Relaxed point defects in CdAlSbS (R3m)

Each is one defect in a periodic cell, named by the atoms that it adds and removes. Nearby atoms may have rearranged, and its site needn't be the most stable one. Unless it was free, the lattice is the bulk crystal's, which may come from another functional.

Be in place of one Al atom (Al11BeCd12S12Sb12, charge +1), loosely relaxed in r2SCAN+rVV10:
48
Lattice="-8.5332 2.4633 -6.8494 -2.1333 -8.6216 -6.8494 -10.6665 1.2317 6.8494" pbc="T T T"
Al -10.645 -3.667 -10.52
Sb -12.824 -4.902 -9.58
Sb -8.54 -4.931 -9.582
Cd -17.088 -4.924 -6.885
Cd -8.6 -4.969 -6.82
Cd -4.286 -4.952 -6.83
Cd -12.775 -4.945 -6.813
Cd -14.947 -1.24 -6.798
Cd -10.683 -1.228 -6.818
Cd -6.434 -1.236 -6.831
S -14.955 -6.154 -5.969
S -10.697 -6.18 -5.877
S -6.435 -6.174 -5.946
S -17.081 -2.472 -5.935
S -12.806 -2.467 -5.94
S -8.564 -2.49 -5.947
S -10.65 1.239 -5.941
Be -10.582 -6.117 -3.85
Al -6.433 -6.175 -3.676
Al -14.846 -6.126 -3.701
Al -17.049 -2.455 -3.666
Al -12.728 -2.458 -3.663
Al -8.561 -2.493 -3.678
Al -4.247 -2.453 -3.701
Al -6.363 1.233 -3.67
Al -14.89 1.286 -3.661
Al -10.613 1.258 -3.662
Sb -8.733 -7.314 -2.793
Sb -10.701 -3.912 -2.792
Sb -12.776 0.011 -2.75
Sb -14.918 -3.687 -2.74
Sb -6.433 -3.716 -2.72
Sb -2.12 -3.653 -2.734
Sb -17.055 0.009 -2.741
Sb -8.521 -0.041 -2.733
Sb -4.222 -0.012 -2.732
Cd -12.792 -7.386 -0.011
Cd -10.675 -3.717 -0.036
Cd -12.803 -0.001 0.008
Cd -8.536 0.027 0.034
Cd -4.27 -0.018 0.034
S -12.815 -4.927 0.911
S -10.675 -1.253 0.878
S -14.958 -1.245 0.887
S -6.406 -1.237 0.911
S -17.074 2.45 0.911
Al -10.595 -1.173 3.146
Sb -10.525 1.315 4.066

Be in place of one Al atom (Al11BeCd12S12Sb12, atomic moments summing to 0.5 μB), relaxed in r2SCAN+rVV10:
48
Lattice="-8.5332 2.4633 -6.8494 -2.1333 -8.6216 -6.8494 -10.6665 1.2317 6.8494" pbc="T T T"
Al -10.661 -3.681 -10.521
Sb -12.822 -4.905 -9.593
Sb -8.541 -4.936 -9.591
Cd -17.073 -4.923 -6.913
Cd -8.588 -4.965 -6.825
Cd -12.761 -4.95 -6.823
Cd -4.271 -4.944 -6.847
Cd -14.935 -1.237 -6.819
Cd -10.669 -1.232 -6.833
Cd -6.416 -1.235 -6.848
S -14.946 -6.154 -5.968
S -10.683 -6.174 -5.868
S -6.417 -6.166 -5.945
S -17.072 -2.471 -5.941
S -12.797 -2.468 -5.942
S -8.546 -2.484 -5.946
S -10.643 1.239 -5.948
Be -10.634 -6.149 -3.818
Al -6.45 -6.181 -3.664
Al -14.867 -6.146 -3.688
Al -17.062 -2.467 -3.664
Al -12.741 -2.473 -3.655
Al -8.574 -2.508 -3.665
Al -4.257 -2.461 -3.688
Al -10.629 1.246 -3.662
Al -6.382 1.221 -3.672
Al -14.909 1.28 -3.654
Sb -8.715 -7.309 -2.816
Sb -10.686 -3.903 -2.816
Sb -14.918 -3.69 -2.757
Sb -17.055 0.003 -2.758
Sb -12.779 0.008 -2.768
Sb -6.415 -3.708 -2.739
Sb -2.117 -3.662 -2.75
Sb -8.521 -0.041 -2.744
Sb -4.228 -0.007 -2.747
Cd -10.663 -3.71 -0.062
Cd -12.787 0.003 -0.009
Cd -8.528 0.037 0.026
Cd -4.262 -0.01 0.019
S -12.803 -4.93 0.902
S -10.665 -1.252 0.881
S -14.94 -1.239 0.888
S -6.398 -1.234 0.908
S -17.066 2.454 0.902
Al -10.62 -1.184 3.16
Sb -10.527 1.311 4.035
Cd -10.651 1.234 6.798

Be in place of one Al atom (Al24BeCd25S25Sb25, charge -1), relaxed in r2SCAN+rVV10:
100
Lattice="-10.6665 -6.1583 6.8494 0 12.3166 6.8494 -10.6665 6.1583 -6.8494" pbc="T T T"
Al -12.792 4.931 -3.665
Al -8.538 4.931 -3.663
Al -10.665 8.615 -3.663
Sb -14.931 3.697 -2.762
Sb -6.4 3.694 -2.762
Sb -10.667 11.086 -2.762
Sb -10.667 3.696 -2.738
Sb -12.799 7.39 -2.737
Sb -8.533 7.39 -2.735
Cd -8.538 0.014 -0.008
Cd -14.923 3.697 -0.001
Cd -6.409 3.701 0
Cd -10.667 3.756 0.035
Cd -17.054 7.391 -0.008
Cd -12.742 7.353 0.036
Cd -8.59 7.352 0.038
Cd -4.28 7.389 -0.008
Cd -14.92 11.069 -0.007
Cd -10.662 11.069 0.001
Cd -6.405 11.067 -0.006
S -17.067 2.46 0.905
S -12.797 2.458 0.897
S -8.535 2.464 0.898
S -4.265 2.463 0.904
S -14.934 6.158 0.896
S -6.4 6.159 0.898
S -12.796 9.846 0.898
S -8.53 9.845 0.899
S -10.663 13.545 0.903
S -10.666 6.153 1.002
Be -10.67 6.15 3.087
Al -14.934 -1.22 3.178
Al -10.665 -1.225 3.164
Al -6.396 -1.216 3.177
Al -17.068 2.462 3.192
Al -12.794 2.529 3.188
Al -8.54 2.533 3.19
Al -4.263 2.463 3.191
Al -14.877 6.134 3.187
Al -6.458 6.136 3.19
Al -19.19 6.152 3.177
Al -2.145 6.152 3.177
Al -12.745 9.81 3.191
Al -8.585 9.809 3.192
Al -17.062 9.854 3.164
Al -4.267 9.853 3.163
Al -14.918 13.544 3.177
Al -6.413 13.54 3.178
Al -10.666 13.55 3.191
Sb -12.65 5.018 4.001
Sb -8.684 5.022 4.006
Sb -10.665 8.437 4.006
Sb -12.799 -2.461 4.08
Sb -8.53 -2.46 4.081
Sb -14.918 1.248 4.085
Sb -10.667 1.242 4.068
Sb -6.415 1.251 4.084
Sb -17.045 4.932 4.086
Sb -4.289 4.933 4.085
Sb -19.199 8.622 4.08
Sb -14.929 8.62 4.069
Sb -6.401 8.622 4.072
Sb -2.131 8.621 4.08
Sb -17.063 12.32 4.082
Sb -12.792 12.292 4.085
Sb -8.54 12.292 4.084
Sb -4.267 12.32 4.08
Cd -12.792 4.928 6.745
Cd -8.534 4.929 6.749
Cd -10.663 8.614 6.749
Cd -12.8 -2.465 6.837
Cd -8.529 -2.464 6.839
Cd -10.668 1.235 6.824
Cd -19.198 8.617 6.838
Cd -14.929 8.613 6.825
Cd -6.398 8.62 6.828
Cd -2.127 8.618 6.837
Cd -17.062 12.316 6.839
Cd -12.791 12.321 6.842
Cd -4.265 12.32 6.837
S -10.664 -3.699 7.75
S -12.803 -0.004 7.744
S -8.532 -0.002 7.744
S -14.92 3.699 7.732
S -10.665 3.692 7.733
S -6.408 3.701 7.733
S -17.069 7.383 7.744
S -12.799 7.387 7.734
S -8.527 7.391 7.735
S -4.26 7.385 7.744
S -14.932 11.081 7.744
S -10.663 11.069 7.733
S -6.398 11.09 7.744
S -2.129 11.085 7.748
S -19.199 11.084 7.75
Al -10.664 3.694 10.006
Al -12.801 7.393 10.007
Al -8.528 7.394 10.008
Sb -10.664 6.16 10.923
Cd -10.663 6.157 13.681

One Cd vacancy (Al16Cd15S16Sb16), relaxed in r2SCAN+rVV10:
63
Lattice="8.5332 -4.9266 -6.8494 0 9.8533 -6.8494 8.5332 4.9266 6.8494" pbc="T T T"
Sb 8.533 2.478 -9.624
Sb 6.413 6.151 -9.624
Sb 10.654 6.151 -9.624
Cd 8.533 2.456 -6.863
Cd 6.394 6.162 -6.863
Cd 10.673 6.162 -6.863
Cd 6.472 -1.266 -6.823
Cd 10.594 -1.266 -6.823
Cd 4.247 2.452 -6.816
Cd 2.14 6.238 -6.823
Cd 14.927 6.238 -6.823
Cd 4.201 9.808 -6.823
Cd 12.865 9.808 -6.823
S 8.533 -2.476 -5.991
S 6.397 1.237 -5.962
S 10.669 1.237 -5.962
S 4.269 4.922 -5.962
S 8.533 4.927 -5.966
S 12.797 4.922 -5.962
S 2.122 8.628 -5.991
S 6.406 8.622 -5.962
S 10.661 8.622 -5.962
S 14.944 8.628 -5.991
Al 8.533 -2.444 -3.768
Al 2.15 8.612 -3.768
Al 14.917 8.612 -3.768
Al 6.392 1.227 -3.689
Al 10.674 1.227 -3.689
Al 4.259 4.922 -3.689
Al 8.533 4.927 -3.69
Al 12.808 4.922 -3.689
Al 6.4 8.631 -3.689
Al 10.667 8.631 -3.689
Sb 4.241 0.01 -2.75
Sb 12.825 0.01 -2.75
Sb 2.129 3.668 -2.75
Sb 14.938 3.668 -2.75
Sb 6.421 11.102 -2.75
Sb 10.645 11.102 -2.75
Sb 8.533 -0.005 -2.731
Sb 6.398 3.694 -2.75
Sb 10.669 3.694 -2.75
Sb 4.263 7.392 -2.731
Sb 8.533 7.392 -2.75
Sb 12.804 7.392 -2.731
Cd 8.533 0.023 0.034
Cd 6.393 3.691 0.016
Cd 10.673 3.691 0.016
Cd 4.287 7.378 0.034
Cd 8.533 7.398 0.016
S 4.262 2.461 0.875
S 8.533 2.488 0.913
S 12.805 2.461 0.875
S 6.422 6.146 0.913
S 10.645 6.146 0.913
S 8.533 9.859 0.875
Al 4.273 2.467 3.151
Al 12.794 2.467 3.151
Al 8.533 2.617 3.2
Al 6.533 6.082 3.2
Al 10.533 6.082 3.2
Al 8.533 9.846 3.151
Sb 8.533 4.927 4.496

One S vacancy (Al16Cd16S15Sb16), relaxed in r2SCAN+rVV10:
63
Lattice="8.5332 -4.9266 -6.8494 0 9.8533 -6.8494 8.5332 4.9266 6.8494" pbc="T T T"
Sb 8.533 2.497 -9.666
Sb 6.43 6.166 -9.44
Sb 10.636 6.166 -9.44
Cd 8.533 1.995 -6.993
Cd 4.263 2.532 -6.866
Cd 12.803 2.532 -6.866
Cd 2.202 6.17 -6.833
Cd 14.864 6.17 -6.833
Cd 0 9.844 -6.844
Cd 4.309 9.828 -6.825
Cd 12.757 9.828 -6.825
Cd 6.95 5.997 -6.613
Cd 10.116 5.997 -6.613
S 6.357 1.173 -5.959
S 10.71 1.173 -5.959
S 4.398 4.981 -5.993
S 12.668 4.981 -5.993
S 8.533 -2.476 -5.931
S 2.144 8.646 -5.922
S 6.44 8.59 -5.949
S 10.626 8.59 -5.949
S 14.922 8.646 -5.922
Al 8.533 5.114 -4.019
Al 6.425 1.253 -3.669
Al 10.641 1.253 -3.669
Al 4.289 4.941 -3.72
Al 12.778 4.941 -3.72
Al 6.406 8.67 -3.671
Al 10.66 8.67 -3.671
Al 8.533 -2.494 -3.635
Al 2.167 8.677 -3.631
Al 14.899 8.677 -3.631
Sb 6.489 3.769 -2.893
Sb 10.577 3.769 -2.893
Sb 8.533 -0.009 -2.757
Sb 2.149 3.714 -2.783
Sb 14.917 3.714 -2.783
Sb 4.285 7.397 -2.773
Sb 8.533 7.433 -2.76
Sb 12.781 7.397 -2.773
Sb 4.282 0.046 -2.74
Sb 12.784 0.046 -2.74
Sb 6.398 11.129 -2.748
Sb 10.668 11.129 -2.748
Cd 6.418 3.724 -0.086
Cd 10.648 3.724 -0.086
Cd 8.533 0.021 0.013
Cd 2.171 3.61 -0.014
Cd 14.895 3.61 -0.014
Cd 8.533 7.388 0.003
S 4.294 2.453 0.938
S 8.533 2.496 0.878
S 12.772 2.453 0.938
S 6.384 6.171 0.881
S 10.682 6.171 0.881
S 8.533 9.874 0.873
Al 4.23 2.485 3.249
Al 8.533 2.498 3.171
Al 12.836 2.485 3.249
Al 6.394 6.17 3.17
Al 10.673 6.17 3.17
Al 8.533 9.86 3.154
Sb 8.533 4.956 4.089

One interstitial H atom (Al12Cd12HS12Sb12, charge +1), loosely relaxed in r2SCAN+rVV10:
49
Lattice="-8.5332 2.4633 -6.8494 -2.1333 -8.6216 -6.8494 -10.6665 1.2317 6.8494" pbc="T T T"
Al -10.821 -3.664 -10.532
Sb -12.898 -4.933 -9.601
Sb -8.852 -5.071 -9.463
Cd -17.044 -4.935 -6.854
Cd -12.824 -4.903 -6.842
Cd -4.287 -4.906 -6.815
Cd -10.698 -1.223 -6.821
Cd -6.39 -1.239 -6.824
Cd -8.568 2.463 -6.824
Cd -8.584 -4.906 -6.683
S -14.943 -6.164 -5.95
S -17.093 -2.458 -5.95
S -10.728 -6.15 -5.905
S -6.426 -6.139 -5.945
S -12.834 -2.456 -5.934
S -8.545 -2.428 -5.931
S -10.693 1.236 -5.939
Al -14.942 -6.196 -3.682
Al -6.458 -6.126 -3.663
Al -12.82 -2.464 -3.655
Al -4.268 -2.478 -3.658
Al -16.802 -2.289 -3.743
Al -10.693 1.229 -3.663
Al -6.345 1.162 -3.719
Al -14.908 1.292 -3.659
Al -10.717 -6.133 -3.627
Al -8.535 -2.418 -3.643
H -18.319 -2.625 -2.968
Sb -6.414 -3.674 -2.756
Sb -12.816 -0.005 -2.755
Sb -8.571 -7.339 -2.748
Sb -14.932 -3.75 -2.728
Sb -10.671 -3.659 -2.742
Sb -2.129 -3.698 -2.728
Sb -4.245 -0.019 -2.73
Sb -17.053 0.095 -2.733
Sb -8.527 0.06 -2.74
Cd -10.7 -3.656 0.009
Cd -6.4 -3.667 -0.011
Cd -12.806 0.002 -0.002
Cd -8.539 0.021 0.027
Cd -4.289 0.014 0.03
S -12.821 -4.924 0.904
S -14.934 -1.229 0.911
S -10.675 -1.212 0.906
S -6.416 -1.217 0.911
S -17.066 2.476 0.878
Al -10.688 -1.22 3.178
Sb -10.691 1.229 4.125

One interstitial H atom (Al12Cd12HS12Sb12, charge -1), loosely relaxed in r2SCAN+rVV10:
49
Lattice="-8.5332 2.4633 -6.8494 -2.1333 -8.6216 -6.8494 -10.6665 1.2317 6.8494" pbc="T T T"
Al -10.706 -3.736 -10.457
Sb -13.027 -4.746 -9.745
Sb -8.559 -4.913 -9.443
Cd -12.811 -4.925 -7.006
Cd -10.62 -1.203 -6.857
Cd -21.308 -4.917 -6.848
Cd -17.036 -4.905 -6.829
Cd -14.878 -1.229 -6.818
Cd -8.47 -4.935 -6.614
S -6.134 -6.246 -6.13
S -14.92 -6.152 -5.953
S -10.79 -6.204 -5.977
S -12.742 -2.468 -5.968
S -8.464 -2.316 -5.958
S -17.024 -2.459 -5.895
S -10.615 1.226 -5.926
H -8.22 -5.124 -4.668
Al -6.807 -5.905 -3.975
Al -10.672 -6.181 -3.702
Al -14.927 -6.141 -3.674
Al -12.739 -2.463 -3.691
Al -4.219 -2.458 -3.685
Al -8.491 -2.412 -3.685
Al -14.9 1.215 -3.663
Al -17.098 -2.48 -3.599
Al -6.404 1.275 -3.602
Al -10.663 1.363 -3.637
Sb -14.89 -3.667 -2.785
Sb -10.606 -3.708 -2.783
Sb -2.101 -3.704 -2.761
Sb -17.039 0.006 -2.75
Sb -12.747 0.003 -2.774
Sb -8.557 0.049 -2.754
Sb -4.255 0.003 -2.788
Sb -8.566 -7.429 -2.731
Sb -6.36 -3.623 -2.73
Cd -14.735 -3.697 -0.03
Cd -10.591 -3.7 -0.018
Cd -4.183 -0.065 -0.036
Cd -12.759 0.016 -0.013
Cd -8.521 -0.008 -0.006
Cd -16.994 0.082 0.01
S -12.676 -4.943 0.947
S -14.886 -1.233 0.882
S -10.648 -1.25 0.908
S -6.364 -1.219 0.903
S -17.038 2.521 0.954
Al -10.645 -1.232 3.192
Sb -10.679 1.238 4.095
